Relaxed structures: Bi2AsS2

In Bi2AsS2, every As atom was replaced by P or Sb. Each began in the structure of Bi2AsS2, and the atoms and the lattice relaxed within its symmetry.

Bi2AsS2 (C2/m), relaxed in r2SCAN (VASP):
{"group": "C2/m", "cell": {"a": 10.976, "b": 4.074, "c": 12.884, "beta": 112.81}, "sites": [["As", "4i", 0.1144, 0, 0.0093], ["Bi", "4i", 0.0905, 0, 0.398], ["Bi", "4i", 0.223, 0.5, 0.1654], ["S", "4i", 0.0297, 0.5, 0.2388], ["S", "4i", 0.1673, 0.5, 0.5763]]}

Bi2AsS2 (C2/m), relaxed in PBEsol (VASP):
{"group": "C2/m", "cell": {"a": 10.698, "b": 4.048, "c": 12.477, "beta": 113.18}, "sites": [["As", "4i", 0.1167, 0, 0.0067], ["Bi", "4i", 0.0841, 0, 0.3968], ["Bi", "4i", 0.2306, 0.5, 0.169], ["S", "4i", 0.0213, 0.5, 0.2328], ["S", "4i", 0.1669, 0.5, 0.5811]]}

Bi2AsS2 (C2/m), relaxed in LAK (VASP):
{"group": "C2/m", "cell": {"a": 11.312, "b": 4.149, "c": 13.285, "beta": 112.85}, "sites": [["As", "4i", 0.1126, 0, 0.0118], ["Bi", "4i", 0.0955, 0, 0.3985], ["Bi", "4i", 0.217, 0.5, 0.1654], ["S", "4i", 0.0342, 0.5, 0.2435], ["S", "4i", 0.1677, 0.5, 0.5733]]}

Bi2PS2 (C2/m), relaxed in PBEsol (VASP):
{"group": "C2/m", "cell": {"a": 10.47, "b": 3.989, "c": 12.4, "beta": 112.67}, "sites": [["Bi", "4i", 0.0806, 0, 0.3945], ["Bi", "4i", 0.227, 0.5, 0.1581], ["P", "4i", 0.1068, 0, 0.0058], ["S", "4i", 0.0166, 0.5, 0.2283], ["S", "4i", 0.1651, 0.5, 0.582]]}

Bi2PS2 (C2/m), relaxed in LAK (VASP):
{"group": "C2/m", "cell": {"a": 11.054, "b": 4.085, "c": 13.177, "beta": 112.32}, "sites": [["Bi", "4i", 0.0919, 0, 0.3968], ["Bi", "4i", 0.2119, 0.5, 0.1553], ["P", "4i", 0.1027, 0, 0.0112], ["S", "4i", 0.0289, 0.5, 0.2397], ["S", "4i", 0.1664, 0.5, 0.5751]]}

Bi2SbS2 (C2/m), relaxed in PBEsol (VASP):
{"group": "C2/m", "cell": {"a": 11.31, "b": 4.149, "c": 12.529, "beta": 114.19}, "sites": [["Bi", "4i", 0.0919, 0, 0.4004], ["Bi", "4i", 0.2378, 0.5, 0.1868], ["S", "4i", 0.0318, 0.5, 0.2393], ["S", "4i", 0.173, 0.5, 0.5815], ["Sb", "4i", 0.1259, 0, 0.0039]]}

Bi2SbS2 (C2/m), relaxed in LAK (VASP):
{"group": "C2/m", "cell": {"a": 11.947, "b": 4.278, "c": 13.459, "beta": 113.48}, "sites": [["Bi", "4i", 0.105, 0, 0.4013], ["Bi", "4i", 0.2268, 0.5, 0.1803], ["S", "4i", 0.0485, 0.5, 0.2512], ["S", "4i", 0.1702, 0.5, 0.5702], ["Sb", "4i", 0.1237, 0, 0.011]]}

Bi2SbS2 (C2/m), held on the lattice of Bi2AsS2, relaxed in r2SCAN (VASP):
{"group": "C2/m", "cell": {"a": 10.976, "b": 4.075, "c": 12.885, "beta": 112.82}, "sites": [["Bi", "4i", 0.0897, 0, 0.4009], ["Bi", "4i", 0.237, 0.5, 0.184], ["S", "4i", 0.0322, 0.5, 0.2443], ["S", "4i", 0.1695, 0.5, 0.5779], ["Sb", "4i", 0.1292, 0, 0.0092]]}

Bi2SbS2 (C2/m), held on the lattice of Bi2AsS2, relaxed in PBEsol (VASP):
{"group": "C2/m", "cell": {"a": 10.698, "b": 4.049, "c": 12.481, "beta": 113.18}, "sites": [["Bi", "4i", 0.082, 0, 0.4018], ["Bi", "4i", 0.2398, 0.5, 0.192], ["S", "4i", 0.0201, 0.5, 0.2397], ["S", "4i", 0.1707, 0.5, 0.584], ["Sb", "4i", 0.1315, 0, 0.0068]]}

Bi2SbS2 (C2/m), held on the lattice of Bi2AsS2, relaxed in LAK (VASP):
{"group": "C2/m", "cell": {"a": 11.313, "b": 4.15, "c": 13.282, "beta": 112.87}, "sites": [["Bi", "4i", 0.0953, 0, 0.4007], ["Bi", "4i", 0.2335, 0.5, 0.1829], ["S", "4i", 0.0384, 0.5, 0.2481], ["S", "4i", 0.1688, 0.5, 0.5739], ["Sb", "4i", 0.1282, 0, 0.011]]}
